Relaxed structures from a DFT study of these cases:
- a Si dangling bond (backed by two Si and one O) with added F near the interface of Al2O3 on Si(001)
- a Si dangling bond (backed by two Si and one O) near the interface of Al2O3 on Si(001)

They can include metastable forms and reference structures, such as a clean host or a free molecule. Learned potentials proposed many of the starting structures, and made any amorphous part.

A periodic cell (Al54FH3O93Si104), relaxed in r2SCAN:
255
Lattice="10.8885 0 0 0 10.8885 0 0.0498 0.3116 31.9149" pbc="T T T"
O 1.476 4.244 0.055
O 4.029 7.103 0.106
Si 8.36 2.582 0.544
Si 0.241 5.294 0.524
Si 5.108 5.936 0.523
Si 5.999 10.431 0.488
Si 7.734 8.767 0.636
Si 10.682 0.435 0.668
Si 2.577 3.209 0.724
Si 3.037 8.263 0.716
Si 6.86 1.339 1.837
Si 1.381 6.964 1.805
Si 6.806 6.978 1.837
Si 1.429 1.539 1.935
Si 9.565 4.164 1.868
Si 9.49 9.697 1.882
Si 4.124 4.36 1.992
Si 4.311 9.682 1.999
Si 2.839 0.158 3.228
Si 5.519 2.843 3.155
Si 8.207 5.591 3.158
Si 0.032 8.316 3.172
Si 8.203 0.14 3.344
Si 0.012 2.855 3.309
Si 2.705 5.666 3.312
Si 5.542 8.272 3.371
Si 6.861 4.218 4.545
Si 1.418 9.676 4.548
Si 4.152 1.542 4.595
Si 1.382 4.248 4.639
Si 9.556 6.959 4.56
Si 9.569 1.502 4.675
Si 4.107 6.963 4.673
Si 6.88 9.646 4.705
Si 5.493 5.562 5.948
Si 0.071 0.127 5.961
Si 5.487 0.162 5.986
Si 2.769 2.878 5.965
Si 8.199 2.892 5.977
Si 0.02 5.614 5.97
Si 2.748 8.34 5.98
Si 8.244 8.286 6.012
Si 1.412 1.501 7.331
Si 6.851 1.521 7.35
Si 4.133 4.228 7.323
Si 9.56 4.247 7.34
Si 6.846 6.924 7.336
Si 1.398 6.967 7.338
Si 4.112 9.687 7.343
Si 9.608 9.669 7.34
Si 2.754 0.142 8.709
Si 8.235 0.146 8.688
Si 0.034 2.862 8.686
Si 5.478 2.884 8.696
Si 2.777 5.593 8.679
Si 8.207 5.59 8.714
Si 0.055 8.325 8.711
Si 5.482 8.307 8.685
Si 4.121 1.512 10.036
Si 1.403 4.231 10.03
Si 6.866 9.667 10.037
Si 9.57 1.505 10.086
Si 6.848 4.227 10.069
Si 4.134 6.94 10.066
Si 9.566 6.981 10.052
Si 1.395 9.675 10.094
Si 5.52 0.176 11.365
Si 2.744 2.848 11.386
Si 8.175 2.854 11.441
Si 0.043 5.612 11.37
Si 5.533 5.609 11.442
Si 2.76 8.291 11.422
Si 8.209 8.319 11.438
Si 0.027 0.137 11.475
Si 4.159 4.175 12.696
Si 9.538 4.288 12.711
Si 4.181 9.685 12.675
Si 1.401 1.518 12.809
Si 6.828 1.479 12.84
Si 1.378 6.93 12.785
Si 6.901 6.963 12.855
Si 9.518 9.679 12.854
Si 2.818 5.515 14.012
Si 10.839 2.938 14.06
Si 5.525 8.418 14.105
Si 2.85 10.988 14.063
Si 5.444 2.857 14.17
Si 8.268 5.567 14.231
Si 10.873 8.272 14.17
Si 8.146 0.142 14.282
Si 4.144 6.97 15.264
Si 1.438 4.187 15.369
Si 1.43 9.672 15.372
Si 9.492 1.655 15.526
Si 6.821 4.191 15.541
Si 4.093 1.468 15.564
Si 9.591 6.938 15.69
Si 6.759 9.677 15.725
Si 0.452 0.601 16.421
Si 2.152 2.28 16.577
Si 5.679 5.898 16.65
Si 2.666 8.136 16.62
Si 0.513 5.802 16.761
Si 7.947 2.724 17.049
Si 7.965 8.093 17.035
Si 5.582 0.426 17.102
O 1.567 7.014 17.167
O 6.843 6.896 17.297
O 6.956 1.379 17.516
H 0.137 0.31 17.848
H 4.881 5.354 17.765
O 3.593 8.719 17.796
O 2.193 2.353 18.24
O 0.425 5.033 18.206
O 8.512 8.747 18.402
O 8.282 3.346 18.478
O 5.181 0.372 18.739
Al 1.608 0.85 19.287
Al 1.058 3.625 19.25
O 1.501 10.025 19.276
Al 7.016 0.883 19.415
Al 3.736 8.265 19.454
O 8.777 0.608 19.604
O 2.5 4.669 19.591
O 5.438 7.619 19.592
O 0.337 2.049 19.681
O 5.421 4.697 19.824
Al 1.163 6.047 19.751
O 7.924 5.615 19.861
Al 8.645 9.633 19.937
Al 6.261 6.158 20.027
O 2.252 7.472 20.002
Al 7.628 3.777 20.15
O 10.694 7.207 20.092
O 6.578 2.294 20.319
O 6.904 10.16 20.319
Al 4.429 0.2 20.427
Al 0.86 8.78 20.354
O 2.884 1.045 20.516
Al 9.827 1.599 20.631
Al 3.906 4.425 20.572
O 0.276 4.679 20.574
Al 9.126 6.629 20.705
O 4.282 9.392 20.709
O 10.174 9.63 20.803
Al 6.027 8.703 20.978
O 8.084 8.107 21.089
O 9.069 3.132 21.165
O 4.133 3.032 21.627
O 6.107 6.624 21.779
O 5.228 0.727 21.928
O 10.614 0.93 22.045
O 3.411 5.496 21.999
Al 2.806 1.91 22.061
Al 5.849 2.497 22.068
O 6.928 4.057 22.053
Al 10.443 4.431 22.147
O 1.382 9.212 22.11
O 9.088 5.688 22.235
O 1.52 3.121 22.372
Al 10.645 10.034 22.517
Al 4.655 6.466 22.75
O 6.223 9.135 22.743
O 7.369 1.667 22.908
Al 8.21 8.444 22.892
Al 6.672 10.929 22.913
Al 8.327 3.117 22.974
Al 2.178 4.646 22.975
O 0.724 5.606 23.054
Al 7.225 5.574 23.098
O 10 8.303 23.177
O 2.175 0.898 23.339
O 3.985 7.962 23.263
O 8.358 10.217 23.253
Al 2.432 8.769 23.409
Al 0.425 1.804 23.519
O 10.071 3.168 23.451
Al 10.907 6.99 23.946
O 5.293 2.728 23.966
O 5.489 5.567 23.983
O 7.658 7.146 23.96
O 10.755 10.818 24.247
O 7.95 4.346 24.309
Al 4.985 9.177 24.279
O 2.995 4.125 24.425
O 5.741 10.826 24.505
O 1.468 7.841 24.574
Al 4.755 4.203 24.708
O 3.208 9.762 24.718
Al 9.139 10.484 24.841
Al 2.152 0.443 25.093
Al 5.078 1.421 25.091
O 1.042 2.056 25.304
O 10.253 6.155 25.354
Al 8.87 5.061 25.59
Al 7.401 7.678 25.649
O 5.712 8.286 25.646
O 3.45 1.577 25.704
O 8.557 9.046 25.703
Al 2.321 3.159 25.858
O 8.562 0.612 26.184
Al 2.002 8.435 26.199
O 7.721 6.095 26.446
O 1.442 10.217 26.439
O 4.492 4.339 26.485
O 1.851 4.907 26.55
O 5.877 2.016 26.563
O 9.871 4.221 26.805
O 3.47 7.434 26.756
Al 0.283 5.739 26.908
Al 3.393 5.7 27.064
Al 7.356 1.368 27.175
O 0.799 7.514 27.178
Al 5.184 8.107 27.416
Al 8.232 9.75 27.367
O 2.741 2.892 27.748
Al 4.726 2.858 27.682
O 7.25 8.287 27.68
Al 0.415 10.863 27.743
Al 9.666 2.976 27.985
O 9.943 9.721 27.96
O 7.956 2.651 28.17
Al 7.612 6.588 28.172
O 7.054 10.885 28.214
O 10.599 1.512 28.329
O 5.651 6.539 28.26
O 4.68 9.422 28.378
O 9.433 6.89 28.536
Al 10.647 8.127 28.481
O 0.51 5.223 28.676
O 4.434 1.347 28.773
O 3.312 5.282 28.847
Al 1.902 4.192 28.871
O 1.801 10.951 28.938
Al 2.709 1.554 28.983
O 5.601 3.777 28.953
Al 5.453 10.75 29.115
O 7.955 5.226 29.296
Al 4.998 5.395 29.416
Al 7.282 3.636 29.528
Al 9.809 5.406 29.613
O 9.885 3.512 29.677
O 1.606 2.697 29.887
O 0.582 8.571 29.88
Al 10.827 2.067 30.166
Al 1.402 9.941 30.371
O 5.709 10.904 30.834
O 0.373 0.418 31.02
O 5.529 5.569 31.031
O 7.526 3.163 31.154
O 10.307 6.003 31.161
H 8.204 8.7 31.167
F 3.559 2.887 31.47
O 2.614 9.631 31.511
O 9.774 1.983 31.878

A periodic cell (Al54FH3O93Si104), relaxed in r2SCAN:
255
Lattice="10.8885 0 0 0 10.8885 0 0.0498 0.3116 31.9149" pbc="T T T"
O 4.079 7.139 0.071
Si 8.386 2.58 0.513
Si 0.267 5.37 0.469
Si 5.148 5.971 0.513
Si 6.04 10.443 0.474
Si 10.703 0.432 0.636
Si 2.624 3.288 0.608
Si 7.777 8.788 0.614
Si 3.086 8.306 0.666
Si 6.884 1.361 1.821
Si 1.458 1.602 1.845
Si 9.635 4.157 1.816
Si 1.435 7.002 1.769
Si 6.851 7.003 1.817
Si 9.519 9.712 1.874
Si 4.127 4.409 1.966
Si 4.347 9.709 1.978
Si 5.529 2.866 3.119
Si 8.266 5.605 3.11
Si 0.064 8.331 3.147
Si 2.871 0.213 3.169
Si 8.228 0.16 3.328
Si 0.061 2.873 3.281
Si 2.719 5.694 3.299
Si 5.574 8.292 3.349
Si 6.895 4.242 4.497
Si 9.591 6.973 4.537
Si 1.452 9.715 4.501
Si 9.604 1.52 4.645
Si 4.176 1.568 4.571
Si 1.407 4.269 4.625
Si 4.139 6.988 4.651
Si 6.906 9.666 4.688
Si 0.102 0.145 5.934
Si 2.797 2.9 5.948
Si 8.226 2.913 5.942
Si 5.529 5.582 5.917
Si 2.777 8.374 5.947
Si 5.511 0.183 5.963
Si 0.045 5.633 5.955
Si 8.274 8.302 5.988
Si 1.438 1.52 7.31
Si 6.88 1.543 7.323
Si 4.167 4.25 7.3
Si 9.582 4.265 7.32
Si 6.874 6.943 7.314
Si 1.428 6.995 7.31
Si 4.139 9.71 7.324
Si 9.637 9.687 7.315
Si 2.779 0.162 8.692
Si 8.261 0.164 8.664
Si 0.057 2.88 8.666
Si 5.507 2.902 8.676
Si 2.807 5.617 8.653
Si 8.23 5.607 8.696
Si 0.082 8.344 8.691
Si 5.509 8.326 8.665
Si 4.148 1.53 10.019
Si 1.431 4.251 10.006
Si 4.161 6.96 10.05
Si 9.592 6.998 10.033
Si 6.893 9.686 10.019
Si 9.594 1.522 10.069
Si 6.872 4.245 10.053
Si 1.419 9.693 10.077
Si 5.544 0.192 11.351
Si 2.77 2.867 11.37
Si 8.197 2.869 11.427
Si 0.068 5.627 11.352
Si 5.556 5.625 11.428
Si 2.784 8.31 11.408
Si 8.234 8.334 11.423
Si 0.049 0.154 11.459
Si 4.186 4.19 12.688
Si 9.561 4.303 12.695
Si 4.204 9.703 12.666
Si 1.424 1.535 12.794
Si 6.848 1.496 12.83
Si 1.403 6.946 12.769
Si 6.923 6.978 12.843
Si 9.54 9.696 12.841
Si 10.856 2.949 14.047
Si 2.84 5.529 14
Si 5.546 8.432 14.096
Si 2.874 11.01 14.055
Si 5.468 2.872 14.172
Si 8.289 5.578 14.22
Si 10.898 8.288 14.155
Si 8.162 0.154 14.27
Si 4.169 6.978 15.255
Si 1.455 4.199 15.352
Si 1.458 9.685 15.36
Si 9.509 1.664 15.515
Si 6.853 4.198 15.546
Si 4.107 1.489 15.571
Si 9.61 6.956 15.67
Si 6.772 9.696 15.719
Si 0.469 0.609 16.406
Si 2.156 2.297 16.58
Si 5.702 5.907 16.648
Si 2.692 8.146 16.612
Si 0.529 5.817 16.739
Si 7.984 8.108 17.019
Si 5.591 0.442 17.115
Si 7.973 2.719 17.065
O 1.583 7.029 17.134
O 6.863 6.914 17.278
O 6.968 1.386 17.523
H 0.145 0.316 17.831
H 4.914 5.358 17.769
O 3.61 8.713 17.8
O 2.163 2.368 18.241
O 0.438 5.046 18.176
O 8.534 8.758 18.38
O 8.335 3.326 18.493
O 5.183 0.385 18.75
Al 1.598 0.857 19.288
Al 0.992 3.638 19.268
O 1.49 10.033 19.272
Al 7.016 0.869 19.438
Al 3.741 8.247 19.46
O 8.775 0.588 19.612
O 5.438 7.589 19.62
O 0.323 2.04 19.704
O 2.431 4.66 19.662
O 5.345 4.707 19.834
Al 1.136 6.056 19.759
O 7.915 5.57 19.885
Al 8.647 9.598 19.939
O 2.245 7.471 19.994
Al 6.25 6.117 20.075
O 10.685 7.228 20.088
Al 7.69 3.742 20.182
O 6.592 2.298 20.326
O 6.912 10.129 20.311
Al 4.406 0.212 20.447
Al 0.856 8.786 20.356
O 2.859 1.053 20.532
O 0.13 4.726 20.519
Al 3.86 4.419 20.615
Al 9.825 1.551 20.659
Al 9.157 6.553 20.731
O 4.278 9.396 20.696
O 10.171 9.629 20.809
Al 6.018 8.698 20.974
O 8.101 8.062 21.087
O 9.094 3.087 21.209
O 4.109 3.014 21.659
O 6.126 6.589 21.815
O 5.258 0.716 21.92
Al 2.697 1.973 22.047
O 3.417 5.5 22.038
O 10.588 0.896 22.083
Al 5.845 2.496 22.092
O 6.943 4.036 22.071
O 1.371 9.201 22.123
O 1.469 3.252 22.248
Al 10.519 4.355 22.169
O 9.104 5.635 22.277
Al 10.614 9.996 22.532
O 6.211 9.118 22.735
Al 4.677 6.444 22.784
O 7.385 1.65 22.925
Al 8.203 8.401 22.886
Al 6.682 10.914 22.903
Al 8.34 3.104 23.006
Al 2.19 4.665 23.019
Al 7.234 5.546 23.126
O 0.733 5.615 23.063
O 9.994 8.279 23.19
O 8.354 10.179 23.232
O 2.071 0.986 23.346
O 3.986 7.934 23.269
Al 2.432 8.735 23.405
O 10.084 3.118 23.512
Al 0.319 1.68 23.641
O 5.331 2.742 23.986
O 5.493 5.54 24.018
Al 10.898 6.97 23.968
O 7.645 7.131 23.984
O 7.96 4.326 24.348
Al 4.978 9.181 24.259
O 10.694 10.797 24.278
O 2.98 4.04 24.437
O 5.785 10.811 24.511
O 1.47 7.831 24.595
O 3.232 9.814 24.601
Al 4.736 4.191 24.756
Al 9.071 10.467 24.843
Al 2.198 0.417 25.08
Al 5.11 1.412 25.081
O 1.007 1.966 25.412
O 10.242 6.148 25.375
O 3.474 1.533 25.629
Al 8.852 5.083 25.623
Al 7.347 7.674 25.666
O 5.647 8.266 25.653
O 8.508 9.04 25.711
Al 2.285 3.116 25.913
O 8.531 0.612 26.186
Al 1.946 8.36 26.25
O 1.47 10.156 26.419
O 4.482 4.382 26.53
O 1.796 4.898 26.493
O 7.694 6.102 26.477
O 5.861 2.02 26.58
O 3.405 7.373 26.838
O 9.858 4.277 26.884
Al 0.284 5.696 26.942
Al 7.34 1.374 27.19
Al 3.276 5.614 27.16
O 0.726 7.485 27.203
Al 5.116 8.083 27.428
Al 8.204 9.749 27.374
O 2.815 2.82 27.66
Al 4.686 2.852 27.687
O 7.2 8.298 27.676
Al 0.419 10.88 27.677
O 9.938 9.737 27.945
Al 9.674 2.99 28.011
O 7.965 2.649 28.186
Al 7.558 6.61 28.198
O 7.038 10.887 28.225
O 10.579 1.509 28.332
O 5.626 6.55 28.32
O 4.644 9.414 28.39
Al 10.608 8.143 28.503
O 9.346 6.962 28.623
O 4.434 1.345 28.829
O 0.507 5.335 28.792
Al 2.697 1.612 28.923
O 1.786 10.993 28.896
O 5.579 3.772 28.963
O 3.252 5.258 28.998
Al 5.427 10.747 29.111
O 7.928 5.216 29.296
Al 4.985 5.38 29.444
Al 7.251 3.627 29.516
Al 9.738 5.452 29.615
O 9.928 3.533 29.699
Al 1.769 4.492 29.654
O 1.61 2.695 29.928
O 0.612 8.57 29.871
Al 10.829 2.028 30.128
Al 1.436 9.957 30.311
O 5.737 10.883 30.83
O 0.38 0.396 30.999
O 5.557 5.553 31.05
O 7.535 3.163 31.141
H 8.249 8.722 31.147
O 10.253 6.06 31.17
F 3.654 3.013 31.378
O 2.652 9.662 31.462
O 1.642 4.694 31.621
O 9.773 1.956 31.85

A periodic cell (Al54FH3O93Si104), relaxed in r2SCAN:
255
Lattice="10.8885 0 0 0 10.8885 0 0.0498 0.3116 31.9149" pbc="T T T"
O 1.611 4.49 0.178
O 4.036 7.081 0.189
Si 6.022 10.515 0.394
Si 0.285 5.416 0.54
Si 8.378 2.606 0.572
Si 2.617 3.288 0.647
Si 5.135 5.935 0.594
Si 7.747 8.827 0.606
Si 10.741 0.483 0.683
Si 3.041 8.258 0.729
Si 6.867 1.373 1.842
Si 9.595 4.229 1.838
Si 6.834 7.04 1.836
Si 1.47 1.635 1.91
Si 1.381 7.039 1.877
Si 9.509 9.748 1.87
Si 4.324 9.758 1.923
Si 4.139 4.36 2.03
Si 2.866 0.228 3.196
Si 5.548 2.875 3.18
Si 8.237 5.646 3.15
Si 0.033 8.393 3.208
Si 8.22 0.18 3.339
Si 0.046 2.929 3.292
Si 2.727 5.701 3.329
Si 5.55 8.349 3.334
Si 6.895 4.268 4.543
Si 1.447 9.75 4.544
Si 4.176 1.575 4.605
Si 9.574 7.003 4.574
Si 9.596 1.56 4.652
Si 1.401 4.295 4.655
Si 4.132 7.023 4.656
Si 6.892 9.69 4.7
Si 5.516 5.615 5.936
Si 0.092 0.188 5.956
Si 5.507 0.198 5.994
Si 2.788 2.914 5.969
Si 8.228 2.937 5.973
Si 0.038 5.658 5.982
Si 8.251 8.324 6.013
Si 2.769 8.391 5.971
Si 1.431 1.543 7.34
Si 6.876 1.563 7.346
Si 4.157 4.273 7.314
Si 9.583 4.284 7.349
Si 1.423 7.013 7.336
Si 6.863 6.96 7.342
Si 4.133 9.722 7.349
Si 9.627 9.713 7.328
Si 2.772 0.175 8.713
Si 8.255 0.182 8.686
Si 0.053 2.899 8.696
Si 5.5 2.923 8.69
Si 2.798 5.629 8.677
Si 8.224 5.622 8.718
Si 5.499 8.338 8.692
Si 0.072 8.365 8.706
Si 4.143 1.545 10.033
Si 1.427 4.265 10.034
Si 6.888 9.698 10.039
Si 9.591 1.533 10.091
Si 6.868 4.256 10.073
Si 4.154 6.968 10.072
Si 9.588 7.014 10.05
Si 1.414 9.704 10.097
Si 5.538 0.204 11.365
Si 2.764 2.873 11.389
Si 8.194 2.878 11.446
Si 0.061 5.641 11.373
Si 5.55 5.632 11.446
Si 2.776 8.315 11.428
Si 8.228 8.344 11.441
Si 0.045 0.161 11.479
Si 4.178 4.196 12.702
Si 9.56 4.31 12.715
Si 4.201 9.708 12.677
Si 1.423 1.536 12.813
Si 6.846 1.5 12.844
Si 1.397 6.95 12.793
Si 6.921 6.982 12.858
Si 9.54 9.697 12.86
Si 2.833 5.529 14.02
Si 10.861 2.954 14.065
Si 5.541 8.433 14.106
Si 2.865 11 14.071
Si 5.46 2.874 14.175
Si 8.285 5.582 14.237
Si 10.891 8.285 14.181
Si 8.165 0.158 14.282
Si 4.16 6.983 15.267
Si 1.463 4.19 15.383
Si 1.451 9.678 15.388
Si 9.515 1.666 15.527
Si 6.838 4.203 15.549
Si 4.113 1.479 15.568
Si 9.613 6.942 15.699
Si 6.786 9.682 15.723
Si 0.467 0.606 16.432
Si 2.171 2.276 16.592
Si 2.68 8.131 16.637
Si 5.694 5.913 16.654
Si 0.527 5.793 16.777
Si 7.966 2.727 17.048
Si 7.988 8.097 17.042
Si 5.605 0.424 17.09
O 1.582 7.006 17.187
O 6.858 6.909 17.306
O 6.983 1.372 17.516
H 4.889 5.376 17.768
O 3.611 8.701 17.817
H 0.15 0.324 17.861
O 0.432 5.015 18.222
O 2.202 2.331 18.261
O 8.537 8.737 18.418
O 8.292 3.334 18.487
O 5.2 0.361 18.726
Al 1.64 0.826 19.321
Al 1.089 3.594 19.266
O 1.51 10.004 19.289
Al 7.045 0.868 19.4
Al 3.751 8.237 19.471
O 8.804 0.593 19.628
O 2.528 4.659 19.568
O 5.452 7.589 19.62
O 0.371 2.021 19.739
Al 1.176 6.024 19.744
O 5.467 4.663 19.814
O 7.94 5.6 19.867
Al 6.28 6.134 20.045
O 2.262 7.446 20.008
Al 8.658 9.627 19.951
Al 7.625 3.757 20.147
O 10.699 7.178 20.102
O 6.606 2.256 20.333
O 6.907 10.151 20.301
Al 0.871 8.752 20.355
Al 4.473 11.054 20.41
O 2.928 1.001 20.535
Al 3.934 4.401 20.542
O 0.329 4.644 20.601
Al 9.85 1.57 20.669
Al 9.112 6.649 20.706
O 4.307 9.366 20.719
O 10.19 9.61 20.817
Al 6.052 8.698 20.983
O 8.069 8.106 21.101
O 9.069 3.109 21.173
O 4.193 3.011 21.567
O 6.116 6.561 21.807
O 5.228 0.694 21.941
O 3.411 5.452 21.993
O 10.613 0.897 22.122
Al 2.965 1.836 22.108
Al 5.861 2.457 22.06
O 6.932 4.012 22.084
Al 10.381 4.461 22.116
O 1.39 9.144 22.111
O 9.059 5.694 22.229
O 1.629 3.041 22.355
Al 10.667 9.97 22.538
Al 4.658 6.405 22.763
O 6.262 9.11 22.764
Al 2.161 4.616 22.945
Al 8.185 8.435 22.925
O 7.317 1.668 22.992
Al 8.336 3.082 23.009
Al 6.676 10.906 22.98
Al 7.213 5.53 23.113
O 0.696 5.558 23.06
O 9.977 8.248 23.182
O 8.422 10.226 23.237
O 3.994 7.919 23.252
O 2.27 0.855 23.379
Al 0.54 1.91 23.403
O 10.107 3.192 23.406
Al 2.402 8.658 23.419
O 5.014 2.592 23.96
O 5.453 5.462 23.994
Al 10.88 6.94 23.964
O 7.623 7.102 23.971
O 7.964 4.318 24.334
Al 4.936 9.114 24.314
O 0.042 10.597 24.305
O 2.898 4.113 24.46
O 5.668 10.759 24.523
O 1.454 7.739 24.585
Al 4.659 4.122 24.723
O 3.102 9.613 24.792
Al 9.236 10.454 24.837
Al 1.916 0.311 25.078
Al 4.938 1.31 25.141
O 1.028 2.075 25.193
O 10.186 6.181 25.387
Al 8.86 5.033 25.637
Al 7.337 7.627 25.643
O 8.378 9.092 25.635
O 5.65 8.213 25.671
O 8.672 0.789 25.944
Al 1.953 3.413 25.874
O 3.395 1.127 26.007
Al 2.022 8.454 26.189
O 5.991 2.136 26.335
O 1.828 5.13 26.442
O 4.493 4.338 26.521
O 7.7 6.074 26.501
O 1.406 10.205 26.58
O 9.955 4.166 26.758
Al 7.462 1.443 26.947
Al 0.262 5.821 26.941
O 3.452 7.454 26.871
Al 3.378 5.709 27.144
O 0.784 7.558 27.156
Al 8.108 9.724 27.307
Al 5.136 8.138 27.47
O 2.274 2.898 27.592
Al 5.181 3.059 27.636
O 7.179 8.29 27.714
Al 3.016 1.265 27.78
O 9.777 9.751 27.762
Al 9.727 2.91 27.945
O 7.977 2.706 28.023
Al 0.428 10.717 28.04
O 7.054 10.983 28.003
Al 7.586 6.621 28.222
O 5.601 6.576 28.34
Al 10.583 8.258 28.325
O 4.681 9.594 28.282
O 10.547 1.437 28.485
O 4.611 1.55 28.455
O 9.477 6.951 28.504
O 0.527 5.211 28.651
O 2.047 0.374 28.879
O 3.352 5.122 28.865
O 5.869 3.892 28.977
Al 1.869 4.079 28.987
Al 5.512 10.917 28.997
O 0.644 9.295 29.318
O 8.012 5.37 29.401
Al 7.586 3.681 29.549
Al 5.032 5.371 29.494
O 9.688 3.546 29.635
Al 9.87 5.474 29.608
Al 10.812 2.144 30.223
O 1.393 3.002 30.215
Al 1.674 10.277 30.287
O 5.766 11.037 30.722
O 0.498 0.5 31.067
O 5.547 5.587 31.098
O 10.44 6.138 31.113
H 8.241 8.737 31.148
O 7.53 3.186 31.193
F 3.647 3.073 31.397
O 2.615 9.453 31.392
O 9.771 1.986 31.886
